Relaxed structures from a DFT study of the intrinsic stacking fault on (111) in a random zinc-blende Ga0.75In0.25Sb alloy

They can include metastable forms and reference structures, such as a clean host or a free molecule. Learned potentials proposed many of the starting structures, and made any amorphous part.

The alloy (54 Ga, 18 In and 72 Sb atoms), relaxed in r2SCAN:
144
Lattice="13.2348 -7.6411 0 0 15.2823 0 0 -2.5471 21.6441" pbc="T T T"
Ga 4.433 -2.569 0.418
Ga 2.211 1.276 0.41
In 11.024 1.271 0.426
In 8.814 5.139 0.416
Ga 0.042 12.792 0.384
Ga 11.021 -6.364 0.454
Ga 8.77 -2.596 0.452
Ga 6.523 1.196 0.477
In 0.018 5.064 0.457
Ga 4.39 5.087 0.499
Ga 6.627 8.934 0.475
Ga 2.314 8.966 0.489
Sb 13.102 5.16 3.036
Sb 11.034 -6.324 3.148
Sb 4.515 -2.636 3.09
Sb 8.848 -2.575 3.132
Sb 6.469 1.179 3.139
Sb 2.186 1.407 3.076
Sb 2.343 8.881 3.142
Sb 6.662 8.909 3.148
Sb 11 1.166 3.211
Sb 4.41 5.109 3.167
Sb 8.783 5.212 3.216
Sb 0.009 5.132 3.269
Ga 8.825 -5.094 4.026
In 2.216 -1.266 3.979
Ga 6.655 -1.341 4.023
Ga 0.001 2.591 4.015
Ga 4.373 2.585 4.019
Ga 10.979 6.432 4.035
Ga 4.492 10.156 4.045
Ga 11.01 -1.314 4.096
In 8.734 2.541 4.102
Ga 2.238 6.376 4.077
Ga 6.578 6.405 4.076
In 0.037 10.188 4.072
Sb 8.754 -5.162 6.69
Sb 6.764 -1.368 6.694
Sb 0.126 2.601 6.662
Sb 4.405 2.651 6.687
Sb 10.905 6.294 6.695
Sb 2.214 6.439 6.747
Sb 4.436 10.158 6.727
Sb 2.227 -1.43 6.778
Sb 11.036 -1.152 6.761
Sb 6.572 6.365 6.76
Sb 8.762 2.536 6.903
Sb 0.007 10.198 6.877
In 13.198 -7.669 7.623
Ga 6.617 -3.868 7.637
In 4.486 -0.01 7.624
Ga 10.996 3.789 7.645
Ga 2.243 3.917 7.608
Ga 8.769 7.621 7.592
In 11.038 -3.816 7.665
Ga 8.832 0.002 7.702
Ga 6.571 3.849 7.663
Ga 0.017 7.663 7.673
Ga 4.412 7.65 7.655
Ga 2.255 11.371 7.669
Sb 6.648 -3.836 10.326
Sb 11.015 3.713 10.285
Sb 6.46 3.759 10.324
Sb 2.192 3.961 10.288
Sb 4.43 7.645 10.333
Sb 8.807 7.747 10.265
Sb 2.342 11.395 10.32
Sb 13.11 -7.582 10.402
Sb 4.508 -0.081 10.423
Sb 8.826 -0.015 10.377
Sb 0.025 7.649 10.351
Sb 11.056 -3.796 10.482
Ga 8.818 -2.551 11.204
Ga 11.049 1.235 11.215
In 8.768 5.097 11.236
Ga 2.244 8.897 11.239
Ga 6.612 8.919 11.2
Ga 10.96 -6.338 11.294
Ga 4.468 -2.601 11.251
In 2.215 1.319 11.271
Ga 6.626 1.257 11.28
Ga 0.021 5.148 11.278
Ga 4.377 5.133 11.255
In 0.03 12.688 11.297
Sb 8.796 -2.551 13.85
Sb 4.284 -2.498 13.924
Sb 11.157 1.36 13.904
Sb 6.624 8.774 13.89
Sb 2.265 8.96 13.933
Sb 11.007 -6.52 13.963
Sb 6.502 1.345 13.962
Sb 4.415 5.11 13.958
Sb 0.13 5.176 13.962
Sb 2.145 1.293 14.082
Sb 8.838 5.055 14.059
Sb 0.007 12.732 14.119
Ga 4.343 0.007 14.849
Ga 4.407 7.64 14.837
Ga 0.085 7.718 14.818
Ga 13.215 -7.661 14.944
In 6.55 -3.868 14.881
In 11.059 -3.85 14.874
In 8.849 0.053 14.873
Ga 2.255 3.83 14.855
Ga 11.051 3.833 14.923
Ga 6.605 3.855 14.854
Ga 8.802 7.584 14.884
Ga 2.194 11.457 14.917
Sb 4.323 -0.11 17.523
Sb 2.233 3.699 17.507
Sb 6.738 3.864 17.521
Sb 0.047 7.782 17.499
Sb 4.407 7.786 17.532
Sb 13.183 -7.647 17.63
Sb 11.034 3.842 17.605
Sb 8.791 7.666 17.563
Sb 2.191 11.48 17.612
Sb 10.914 -3.898 17.701
Sb 6.581 -3.82 17.705
Sb 8.953 -0.089 17.691
Ga 2.195 1.204 18.447
Ga 10.974 -6.421 18.515
Ga 4.368 -2.582 18.525
In 6.601 1.228 18.501
Ga 11.086 1.312 18.457
In 0.01 5.127 18.45
In 4.439 5.135 18.49
Ga 13.227 5.103 18.492
Ga 8.863 5.158 18.453
Ga 6.62 8.922 18.513
Ga 2.216 8.974 18.499
Ga 8.773 -2.599 18.564
Sb 2.306 1.216 21.119
Sb 11.141 1.353 21.096
Sb 8.811 5.23 21.124
Sb 10.928 -6.413 21.175
Sb 4.361 -2.591 21.196
Sb 8.699 -2.621 21.212
Sb 0.169 5.166 21.235
Sb 2.238 8.931 21.193
Sb 6.59 8.885 21.188
Sb -0.001 12.779 21.173
Sb 6.512 1.185 21.304
Sb 4.459 5.082 21.3

The alloy (54 Ga, 18 In and 72 Sb atoms), relaxed in r2SCAN:
144
Lattice="13.2348 -7.6411 0 0 15.2823 0 2.2058 1.2735 21.643" pbc="T T T"
Ga 2.213 1.276 0.407
In 11.032 1.275 0.418
In 8.811 5.137 0.418
Ga 4.438 12.714 0.415
Ga 0.04 12.795 0.389
Ga 8.773 -2.603 0.455
In 13.247 -2.579 0.465
Ga 6.524 1.199 0.473
Ga 4.391 5.088 0.506
Ga 6.618 8.935 0.467
Ga 11.023 8.92 0.453
Ga 2.311 8.965 0.493
Sb 13.096 5.154 3.043
Sb 8.848 -2.581 3.133
Sb 6.469 1.177 3.134
Sb 2.185 1.401 3.072
Sb 2.338 8.879 3.147
Sb 6.655 8.905 3.14
Sb 11.032 8.953 3.146
Sb 4.512 12.641 3.085
Sb 11.004 1.166 3.207
Sb 4.411 5.106 3.173
Sb 8.782 5.205 3.221
Sb 13.243 -2.512 3.274
Ga 13.234 -5.054 4.008
Ga 6.651 -1.344 4.011
Ga 4.372 2.58 4.014
Ga 10.975 6.432 4.045
Ga 4.491 10.153 4.046
Ga 8.82 10.18 4.017
In 2.213 14.011 3.977
Ga 11.011 -1.313 4.092
In 8.737 2.534 4.107
In 13.27 2.546 4.093
Ga 2.24 6.376 4.081
Ga 6.579 6.405 4.08
Sb 13.358 -5.034 6.651
Sb 6.756 -1.366 6.679
Sb 4.409 2.651 6.679
Sb 10.906 6.304 6.71
Sb 8.751 10.117 6.68
Sb 4.442 10.162 6.729
Sb 11.041 -1.141 6.755
Sb 2.225 6.444 6.751
Sb 6.579 6.372 6.765
Sb 2.222 13.855 6.778
Sb 8.769 2.532 6.911
Sb 13.246 2.562 6.903
In 11.028 -3.809 7.637
In 4.479 -0.011 7.617
Ga 2.243 3.914 7.589
Ga 8.769 7.629 7.615
In 13.201 7.629 7.631
Ga 6.624 11.42 7.628
Ga 8.822 -0.014 7.691
Ga 13.262 0.017 7.685
Ga 6.573 3.849 7.651
Ga 10.994 3.799 7.665
Ga 4.423 7.657 7.671
Ga 2.268 11.376 7.683
Sb 11.004 3.719 10.308
Sb 6.449 3.754 10.308
Sb 2.182 3.946 10.263
Sb 8.803 7.756 10.293
Sb 2.366 11.397 10.336
Sb 6.659 11.451 10.317
Sb 11.033 -3.795 10.449
Sb 4.493 -0.086 10.417
Sb 8.801 -0.047 10.362
Sb 13.268 -0.011 10.364
Sb 4.442 7.647 10.353
Sb 13.113 7.722 10.412
Ga 11.024 1.205 11.144
Ga 6.612 1.25 11.249
Ga 4.356 5.118 11.227
Ga 6.615 8.948 11.24
Ga 8.816 -2.571 11.256
Ga 13.237 -2.536 11.254
In 2.224 1.328 11.306
In 8.738 5.1 11.252
In 13.28 5.061 11.265
Ga 2.252 8.897 11.254
Ga 10.963 8.968 11.303
Ga 4.503 12.687 11.269
Sb 11.023 1.269 13.803
Sb 8.817 -2.683 13.929
Sb 13.245 -2.696 13.933
Sb 6.499 1.344 13.925
Sb 4.343 5.105 13.921
Sb 6.627 8.932 13.948
Sb 2.323 8.992 13.945
Sb 11.026 8.866 13.98
Sb 4.48 12.772 13.956
Sb 2.214 1.296 14.126
Sb 8.686 5.161 14.075
Sb 13.372 5.176 14.073
Ga 11.024 -3.888 14.84
Ga 4.456 7.626 14.786
Ga 4.405 0.005 14.906
In 8.775 -0.024 14.87
In 13.264 -0.036 14.869
Ga 2.212 3.824 14.929
Ga 6.505 3.84 14.853
In 11.042 3.843 14.914
Ga 8.809 7.692 14.872
Ga 13.247 7.692 14.933
Ga 2.318 11.519 14.864
Ga 6.61 11.451 14.866
Sb 11.009 -3.798 17.533
Sb 6.502 3.717 17.526
Sb 4.442 7.499 17.454
Sb 8.955 7.702 17.533
Sb 2.269 11.587 17.534
Sb 4.395 0.016 17.605
Sb 2.167 3.828 17.618
Sb 13.235 7.684 17.612
Sb 6.614 11.6 17.551
Sb 13.117 -0.075 17.696
Sb 8.789 0.008 17.697
Sb 11.153 3.719 17.725
Ga 13.295 5.138 18.448
In 2.231 8.922 18.444
Ga 13.185 -2.6 18.5
Ga 8.838 -2.538 18.496
Ga 6.569 1.241 18.518
Ga 2.203 1.293 18.485
Ga 4.396 5.034 18.463
In 8.796 5.054 18.489
In 6.631 8.942 18.482
Ga 11.073 8.995 18.47
Ga 4.429 12.798 18.514
Ga 10.978 1.213 18.583
Sb 4.509 5.043 21.13
Sb 13.347 5.181 21.09
Sb 11.016 9.054 21.135
Sb 8.801 -2.575 21.175
Sb 13.135 -2.595 21.164
Sb 6.569 1.23 21.19
Sb 10.909 1.194 21.225
Sb 2.207 1.321 21.169
Sb 2.38 8.979 21.23
Sb 4.444 12.756 21.203
Sb 8.713 5.009 21.296
Sb 6.657 8.899 21.295

The alloy (54 Ga, 18 In and 72 Sb atoms), relaxed in r2SCAN:
144
Lattice="13.2348 -7.6411 0 0 15.2823 0 -2.2058 1.2735 21.6435" pbc="T T T"
Ga 8.779 -2.598 0.45
Ga 2.214 1.277 0.409
In 11.03 1.281 0.417
In 8.812 5.14 0.431
Ga 4.439 12.717 0.415
Ga 0.04 12.795 0.383
Ga 6.523 1.199 0.476
In 0.012 5.058 0.465
Ga 4.386 5.085 0.508
Ga 6.621 8.93 0.467
Ga 11.017 8.92 0.456
Ga 2.32 8.963 0.484
Sb -0.134 12.797 3.037
Sb 11.034 -6.33 3.147
Sb 8.854 -2.579 3.129
Sb 6.471 1.178 3.139
Sb 2.19 1.402 3.076
Sb 2.348 8.877 3.138
Sb 6.659 8.903 3.14
Sb 4.519 12.644 3.088
Sb 11.004 1.167 3.204
Sb 4.411 5.104 3.177
Sb 8.784 5.203 3.229
Sb 0.014 5.125 3.273
In 2.215 -1.271 3.979
Ga 6.658 -1.341 4.02
Ga 0.001 2.584 4.011
Ga 4.375 2.58 4.028
Ga 10.978 6.429 4.042
Ga 4.495 10.154 4.044
Ga 8.823 10.183 4.011
Ga 11.016 -1.314 4.085
In 8.737 2.532 4.114
Ga 2.24 6.378 4.081
Ga 6.578 6.405 4.082
In 0.041 10.184 4.073
Sb 6.758 -1.36 6.692
Sb 11.042 -1.147 6.746
Sb 0.117 2.603 6.655
Sb 4.403 2.65 6.697
Sb 10.897 6.293 6.703
Sb 8.748 10.118 6.671
Sb 4.436 10.166 6.727
Sb 2.214 6.448 6.752
Sb 6.57 6.375 6.767
Sb 2.211 13.854 6.78
Sb 8.756 2.529 6.918
Sb 0.005 10.199 6.881
In 11.023 -3.811 7.639
In 4.471 -0.018 7.632
Ga 2.234 3.92 7.594
Ga 8.767 7.631 7.601
Ga 6.624 11.419 7.623
In -0.051 15.263 7.627
Ga 8.84 -0.016 7.701
Ga 10.992 3.783 7.653
Ga 6.567 3.859 7.669
Ga 0.015 7.664 7.682
Ga 4.413 7.661 7.667
Ga 2.254 11.371 7.674
Sb 6.666 -3.839 10.309
Sb 11.014 3.702 10.295
Sb 6.455 3.77 10.329
Sb 2.173 3.958 10.268
Sb 4.434 7.653 10.348
Sb 8.809 7.762 10.277
Sb 2.347 11.383 10.325
Sb 4.493 -0.102 10.434
Sb 8.842 -0.048 10.376
Sb 0.019 7.639 10.363
Sb -0.143 15.351 10.406
Sb 11.033 -3.797 10.452
Ga 6.64 1.241 11.194
Ga 11.044 1.224 11.238
Ga 4.346 5.134 11.24
In 8.774 5.111 11.232
Ga 6.619 8.937 11.221
Ga 4.493 12.647 11.249
Ga 10.956 -6.311 11.321
Ga 8.818 -2.575 11.264
In 2.203 1.324 11.263
Ga -0.012 5.124 11.258
Ga 2.236 8.887 11.26
In 0.035 12.695 11.272
Sb 6.627 1.286 13.843
Sb 8.81 -2.689 13.94
Sb 11.152 1.355 13.933
Sb -0.046 5.104 13.942
Sb 4.279 5.158 13.933
Sb 6.637 8.872 13.921
Sb 4.429 12.583 13.926
Sb 8.958 5.192 14.045
Sb 2.218 8.928 13.961
Sb 11.016 8.92 14.009
Sb 2.076 1.348 14.068
Sb 0.071 12.778 14.087
Ga 0.043 7.628 14.796
Ga 4.42 7.674 14.807
Ga 11.027 -3.839 14.876
In 4.383 -0.04 14.885
In 8.868 -0.029 14.883
Ga 2.123 3.869 14.876
In 6.62 3.879 14.893
Ga 11.119 3.874 14.883
Ga 8.836 7.701 14.91
Ga 2.225 11.444 14.894
Ga 6.615 11.378 14.854
Ga -0.051 15.307 14.947
Sb 6.597 -3.808 17.541
Sb 2.11 3.744 17.542
Sb 11.071 3.942 17.548
Sb 0.025 7.506 17.461
Sb 4.556 7.691 17.484
Sb 10.992 -3.824 17.582
Sb -0.041 0.032 17.634
Sb 8.829 7.69 17.594
Sb 2.213 11.595 17.574
Sb 8.706 -0.079 17.705
Sb 4.38 -0.003 17.709
Sb 6.731 3.729 17.708
Ga 8.869 5.147 18.445
Ga 11.011 -6.336 18.503
Ga 8.781 -2.61 18.489
Ga 4.433 -2.543 18.517
Ga 2.159 1.251 18.509
In 11.048 1.28 18.461
Ga -0.023 5.035 18.452
In 4.396 5.072 18.509
In 2.237 8.926 18.471
Ga 6.66 8.982 18.459
Ga 0.01 12.797 18.508
Ga 6.565 1.22 18.577
Sb 0.093 5.04 21.123
Sb 8.929 5.186 21.087
Sb 6.602 9.048 21.128
Sb 11.023 -6.315 21.18
Sb 8.726 -2.598 21.157
Sb 2.158 1.233 21.186
Sb 6.497 1.201 21.221
Sb -2.033 8.978 21.242
Sb 4.393 12.706 21.189
Sb 0.034 12.755 21.2
Sb 4.304 5.013 21.311
Sb 2.252 8.891 21.286

The alloy (54 Ga, 18 In and 72 Sb atoms), relaxed in r2SCAN:
144
Lattice="13.2348 -7.6411 0 0 15.2823 0 2.2058 1.2735 21.6456" pbc="T T T"
Ga 8.788 -2.593 0.446
Ga 2.211 1.27 0.424
In 11.028 1.274 0.418
In 8.81 5.149 0.435
Ga 13.252 5.146 0.379
Ga 4.43 12.702 0.441
In 13.265 -2.576 0.482
Ga 6.534 1.2 0.468
Ga 4.395 5.089 0.501
Ga 2.303 8.948 0.49
Ga 6.621 8.936 0.481
Ga 11.031 8.93 0.453
Sb 13.087 5.156 3.035
Sb 8.854 -2.574 3.126
Sb 6.479 1.176 3.13
Sb 2.186 1.398 3.087
Sb 2.339 8.87 3.144
Sb 11.036 8.96 3.147
Sb 4.511 12.638 3.108
Sb 11.003 1.165 3.204
Sb 4.415 5.106 3.169
Sb 8.783 5.21 3.235
Sb 6.656 8.906 3.151
Sb 13.25 -2.512 3.289
Ga 13.236 -5.056 4.022
Ga 6.658 -1.343 4.016
Ga 4.38 2.579 4.011
Ga 10.976 6.438 4.049
Ga 8.823 10.188 4.016
In 2.203 14.005 3.986
Ga 11.012 -1.312 4.094
In 8.739 2.535 4.109
In 13.27 2.545 4.076
Ga 2.246 6.373 4.088
Ga 6.576 6.407 4.089
Ga 4.486 10.147 4.055
Sb 13.357 -5.044 6.665
Sb 6.759 -1.365 6.686
Sb 4.414 2.647 6.677
Sb 10.901 6.305 6.712
Sb 8.748 10.125 6.68
Sb 4.429 10.156 6.738
Sb 11.034 -1.147 6.756
Sb 2.223 6.438 6.756
Sb 6.571 6.375 6.774
Sb 2.207 13.841 6.788
Sb 8.763 2.531 6.911
Sb 13.233 2.553 6.883
In 11.031 -3.811 7.649
In 4.471 -0.017 7.606
Ga 2.25 3.907 7.588
Ga 8.766 7.637 7.609
Ga 6.614 11.418 7.629
Ga 8.828 -0.009 7.706
Ga 13.256 0.014 7.673
Ga 10.991 3.795 7.652
Ga 6.575 3.855 7.659
In 13.195 7.62 7.654
Ga 4.414 7.655 7.687
Ga 2.245 11.358 7.688
Sb 13.266 -0.013 10.35
Sb 11.014 3.718 10.292
Sb 6.473 3.771 10.317
Sb 2.203 3.945 10.261
Sb 8.807 7.774 10.285
Sb 2.336 11.372 10.341
Sb 6.648 11.454 10.317
Sb 4.496 -0.086 10.405
Sb 8.822 -0.031 10.383
Sb 4.435 7.65 10.372
Sb 13.116 7.712 10.438
Sb 11.047 -3.788 10.462
Ga 8.814 -2.565 11.231
Ga 13.262 -2.527 11.243
Ga 11.051 1.221 11.176
Ga 6.616 1.258 11.226
Ga 4.373 5.121 11.237
In 8.774 5.121 11.24
Ga 6.612 8.949 11.238
Ga 4.465 12.679 11.234
In 2.231 1.326 11.294
In 13.268 5.049 11.298
Ga 2.229 8.872 11.286
Ga 10.965 8.976 11.308
Sb 11.134 1.332 13.832
Sb 8.805 -2.65 13.877
Sb 13.388 -2.628 13.902
Sb 6.508 1.337 13.875
Sb 4.417 5.094 13.917
Sb 6.608 8.94 13.925
Sb 4.278 12.671 13.887
Sb 8.83 5.267 14.048
Sb 2.202 8.884 13.978
Sb 11.043 8.936 13.973
Sb 2.21 1.263 14.101
Sb 13.222 5.109 14.107
In 11.086 -1.302 14.827
Ga 2.252 6.338 14.847
Ga 6.563 6.416 14.803
Ga 4.395 10.186 14.786
Ga 8.831 10.157 14.832
Ga 13.247 -5.106 14.876
In 6.554 -1.296 14.876
Ga 4.387 2.586 14.887
In 8.824 2.575 14.85
Ga 13.253 2.554 14.875
Ga 11.052 6.446 14.916
Ga 2.198 14 14.909
Sb 2.191 6.238 17.535
Sb 6.487 6.322 17.467
Sb 4.417 10.346 17.455
Sb 8.938 10.263 17.513
Sb 13.267 -5.082 17.563
Sb 4.434 2.508 17.581
Sb 13.082 2.592 17.555
Sb 11.098 6.476 17.586
Sb 2.245 14.031 17.594
Sb 6.63 -1.291 17.705
Sb 11.049 -1.288 17.66
Sb 8.791 2.382 17.656
Ga 13.257 5.138 18.406
In 2.2 8.926 18.412
Ga 13.225 -2.586 18.482
Ga 8.856 -2.544 18.52
Ga 6.579 1.225 18.549
Ga 10.994 1.222 18.526
Ga 2.215 1.29 18.464
Ga 4.391 5.03 18.452
In 8.802 5.068 18.479
In 6.635 8.947 18.466
Ga 11.081 8.998 18.462
Ga 4.414 12.777 18.531
Sb 4.516 5.032 21.135
Sb 13.319 5.174 21.071
Sb 11.02 9.065 21.142
Sb 8.804 -2.572 21.206
Sb 13.161 -2.582 21.163
Sb 6.569 1.219 21.226
Sb 10.915 1.2 21.192
Sb 2.207 1.319 21.166
Sb 2.368 8.972 21.215
Sb 4.43 12.741 21.228
Sb 8.722 5.015 21.299
Sb 6.663 8.902 21.291

The alloy (54 Ga, 18 In and 72 Sb atoms), relaxed in r2SCAN:
144
Lattice="13.2348 -7.6411 0 0 15.2823 0 -2.2058 1.2735 21.6444" pbc="T T T"
Ga 8.77 -2.592 0.446
Ga 2.228 1.261 0.412
In 11.009 1.285 0.414
In 8.799 5.156 0.445
Ga 4.429 12.713 0.423
Ga 0.028 12.794 0.383
Ga 11.022 -6.358 0.47
Ga 6.518 1.196 0.469
In 0.029 5.057 0.483
Ga 4.405 5.085 0.506
Ga 6.621 8.935 0.473
Ga 2.317 8.963 0.494
Sb -0.14 12.795 3.039
Sb 8.849 -2.573 3.126
Sb 6.469 1.176 3.131
Sb 2.193 1.394 3.078
Sb 2.346 8.877 3.148
Sb 6.659 8.907 3.145
Sb 4.512 12.644 3.095
Sb 11.035 -6.326 3.159
Sb 10.994 1.165 3.202
Sb 4.419 5.106 3.175
Sb 8.778 5.21 3.241
Sb 0.015 5.126 3.289
Ga 8.822 -5.093 4.016
In 2.209 -1.276 3.988
Ga 6.656 -1.341 4.018
Ga 0.009 2.583 4.018
Ga 4.378 2.579 4.018
Ga 11.012 -1.313 4.092
In 8.732 2.532 4.112
Ga 2.247 6.375 4.086
Ga 6.577 6.411 4.092
Ga 10.978 6.431 4.05
In 0.032 10.181 4.073
Ga 4.493 10.154 4.05
Sb 6.764 -1.364 6.69
Sb 0.135 2.601 6.662
Sb 4.419 2.644 6.684
Sb 10.904 6.298 6.713
Sb 8.75 10.126 6.678
Sb 4.437 10.158 6.733
Sb 11.04 -1.148 6.755
Sb 2.225 6.439 6.757
Sb 6.577 6.376 6.774
Sb 2.215 13.845 6.788
Sb 8.763 2.527 6.914
Sb 0.001 10.192 6.882
In 11.036 -3.815 7.642
In 4.477 -0.02 7.62
Ga 2.26 3.91 7.599
Ga 8.771 7.639 7.604
Ga 6.616 11.42 7.632
In -0.04 15.264 7.64
Ga 8.834 -0.011 7.713
Ga 10.992 3.787 7.657
Ga 6.576 3.856 7.661
Ga 0.021 7.655 7.681
Ga 4.417 7.654 7.68
Ga 2.25 11.361 7.676
Sb 6.64 -3.829 10.319
Sb 11.005 3.709 10.298
Sb 6.467 3.77 10.319
Sb 2.211 3.948 10.275
Sb 8.803 7.776 10.279
Sb 2.331 11.377 10.326
Sb 4.492 -0.092 10.419
Sb 8.823 -0.036 10.392
Sb -0.134 0.082 10.42
Sb 0.022 7.629 10.361
Sb 4.434 7.647 10.363
Sb 11.038 -3.795 10.456
Ga 8.809 -2.574 11.234
Ga 11.045 1.219 11.214
Ga 6.619 1.256 11.224
Ga 0.02 5.105 11.233
In 8.768 5.126 11.23
Ga 6.608 8.947 11.227
Ga 4.457 12.67 11.248
Ga 10.955 -6.308 11.319
In 2.219 1.32 11.288
Ga 4.384 5.128 11.267
Ga 2.235 8.878 11.26
In 0.027 12.703 11.264
Sb 8.806 -2.666 13.88
Sb 6.52 1.34 13.869
Sb 11.133 1.336 13.881
Sb 0.151 4.995 13.886
Sb 2.224 8.896 13.942
Sb 6.612 8.936 13.913
Sb 4.274 12.653 13.908
Sb 11.036 -6.352 13.99
Sb 4.438 5.107 13.958
Sb 8.832 5.28 14.034
Sb 2.197 1.247 14.092
Sb -0.015 12.77 14.066
In 11.09 -1.326 14.827
Ga 2.235 6.356 14.793
Ga 0.061 10.226 14.819
Ga 4.415 10.165 14.814
In 6.555 -1.296 14.854
Ga 0.008 2.522 14.888
Ga 4.376 2.566 14.856
In 8.812 2.607 14.875
Ga 6.595 6.442 14.86
Ga 11.054 6.434 14.924
Ga 8.817 10.142 14.853
Ga 2.187 13.985 14.916
Sb 8.854 -5.09 17.548
Sb 4.39 2.41 17.532
Sb 2.087 6.31 17.457
Sb 6.671 6.475 17.546
Sb 0.005 10.324 17.481
Sb 4.536 10.259 17.498
Sb -0.007 2.505 17.579
Sb 11.052 6.408 17.604
Sb 2.234 13.981 17.605
Sb 11.008 -1.407 17.654
Sb 6.638 -1.279 17.679
Sb 8.675 2.608 17.688
Ga 8.828 5.17 18.432
Ga 6.67 8.988 18.447
Ga 11.024 -6.347 18.488
Ga 8.797 -2.606 18.509
Ga 4.441 -2.544 18.502
Ga 2.184 1.226 18.462
Ga 6.548 1.237 18.526
In 11.03 1.286 18.481
Ga -0.005 5.02 18.471
In 4.395 5.062 18.471
In 2.241 8.936 18.463
Ga 0.012 12.786 18.492
Sb 0.116 5.029 21.148
Sb 8.904 5.198 21.091
Sb 6.607 9.063 21.131
Sb 11.027 -6.314 21.182
Sb 8.734 -2.589 21.184
Sb 2.167 1.217 21.164
Sb 6.481 1.203 21.191
Sb 4.381 12.707 21.19
Sb 0.024 12.75 21.201
Sb 4.315 5.006 21.29
Sb 2.254 8.895 21.289
Sb -2.041 8.981 21.27

The alloy (54 Ga, 18 In and 72 Sb atoms), relaxed in r2SCAN:
144
Lattice="13.2348 -7.6411 0 0 15.2823 0 0 -2.5471 21.6434" pbc="T T T"
Ga 4.434 -2.581 0.436
Ga 8.774 -2.593 0.447
Ga 2.216 1.266 0.407
In 11.021 1.259 0.416
In 8.808 5.156 0.447
Ga 0.042 12.791 0.402
Ga 11.029 -6.342 0.452
Ga 6.526 1.181 0.469
In 0.027 5.059 0.475
Ga 4.387 5.087 0.511
Ga 2.312 8.96 0.488
Ga 6.619 8.954 0.472
Sb 11.039 -6.317 3.147
Sb 4.515 -2.643 3.104
Sb 8.849 -2.574 3.126
Sb 6.474 1.17 3.132
Sb 2.191 1.401 3.074
Sb 13.102 5.159 3.053
Sb 2.341 8.876 3.142
Sb 6.657 8.914 3.145
Sb 10.995 1.158 3.203
Sb 4.411 5.107 3.178
Sb 8.783 5.213 3.243
Sb 0.013 5.127 3.284
Ga 8.824 -5.091 4.016
In 2.217 -1.266 3.991
Ga 6.658 -1.343 4.024
Ga 0.008 2.586 4.022
Ga 4.379 2.578 4.016
Ga 10.98 6.442 4.046
Ga 11.01 -1.316 4.095
In 8.735 2.533 4.108
Ga 2.241 6.377 4.087
Ga 6.575 6.414 4.084
In 0.031 10.18 4.072
Ga 4.488 10.151 4.053
Sb 8.752 -5.149 6.679
Sb 6.764 -1.361 6.695
Sb 0.132 2.602 6.667
Sb 4.414 2.646 6.686
Sb 10.902 6.308 6.708
Sb 4.432 10.162 6.732
Sb 2.218 -1.424 6.791
Sb 11.037 -1.147 6.759
Sb 2.222 6.442 6.756
Sb 6.573 6.379 6.769
Sb 8.763 2.53 6.911
Sb -0.001 10.192 6.878
In 13.192 -7.66 7.649
Ga 6.615 -3.862 7.63
In 4.483 -0.017 7.634
Ga 10.993 3.794 7.644
Ga 2.254 3.914 7.604
Ga 8.766 7.644 7.602
In 11.039 -3.812 7.653
Ga 8.834 -0.009 7.718
Ga 6.575 3.856 7.656
Ga 0.02 7.653 7.681
Ga 4.416 7.658 7.675
Ga 2.245 11.369 7.664
Sb 6.644 -3.835 10.317
Sb 11.012 3.708 10.283
Sb 6.467 3.76 10.314
Sb 2.207 3.945 10.283
Sb 8.798 7.776 10.276
Sb 2.33 11.379 10.312
Sb 13.099 -7.581 10.431
Sb 4.506 -0.101 10.436
Sb 8.83 -0.041 10.398
Sb 0.028 7.619 10.359
Sb 4.434 7.647 10.356
Sb 11.053 -3.799 10.467
Ga 4.456 -2.629 11.249
Ga 8.817 -2.584 11.231
Ga 11.056 1.222 11.196
Ga 6.631 1.254 11.25
In 8.77 5.12 11.205
Ga 2.232 8.885 11.242
Ga 6.603 8.946 11.233
Ga 10.953 -6.316 11.316
In 2.22 1.309 11.272
Ga 0.027 5.107 11.276
Ga 4.386 5.129 11.251
In 0.028 12.681 11.288
Sb 4.262 -2.654 13.909
Sb 8.807 -2.676 13.874
Sb 6.531 1.345 13.901
Sb 11.145 1.347 13.857
Sb 0.152 5.011 13.943
Sb 4.439 5.122 13.934
Sb 2.214 8.911 13.919
Sb 6.596 8.94 13.924
Sb 11.026 -6.359 13.984
Sb 8.834 5.278 14.005
Sb 2.194 1.238 14.072
Sb 13.217 5.098 14.096
In 6.544 -1.319 14.828
In 11.063 -1.294 14.829
Ga 4.36 2.587 14.819
Ga 2.262 6.398 14.794
Ga 6.607 6.437 14.835
Ga 8.807 -5.148 14.858
Ga 2.186 -1.305 14.908
Ga 0.004 2.503 14.875
In 8.845 2.619 14.875
Ga 11.047 6.423 14.911
Ga 4.39 10.145 14.856
Ga 0.06 10.194 14.882
Sb 4.313 2.506 17.481
Sb 2.209 6.526 17.459
Sb 6.728 6.451 17.514
Sb 13.205 -5.209 17.556
Sb 8.832 -5.103 17.554
Sb 6.571 -1.419 17.641
Sb 2.223 -1.33 17.594
Sb 11.069 6.383 17.587
Sb 0.023 10.199 17.577
Sb 4.421 10.167 17.563
Sb 10.865 -1.202 17.651
Sb 8.902 2.644 17.691
In 13.226 -2.525 18.435
Ga 2.191 1.212 18.432
Ga 10.996 -6.392 18.469
Ga 4.378 -2.62 18.511
Ga 8.763 -2.61 18.503
In 6.597 1.244 18.528
Ga 11.063 1.328 18.481
In 4.429 5.135 18.474
Ga 8.874 5.19 18.474
Ga 6.64 8.94 18.467
Ga 2.219 8.972 18.49
Ga 0.007 12.736 18.474
Sb 2.31 1.21 21.121
Sb 11.129 1.359 21.129
Sb 10.938 -6.39 21.152
Sb 4.362 -2.617 21.196
Sb 8.698 -2.632 21.175
Sb 13.232 5.136 21.172
Sb 0.172 5.153 21.232
Sb 8.811 5.253 21.152
Sb 2.237 8.928 21.2
Sb 6.593 8.903 21.167
Sb 6.514 1.185 21.336
Sb 4.461 5.08 21.296
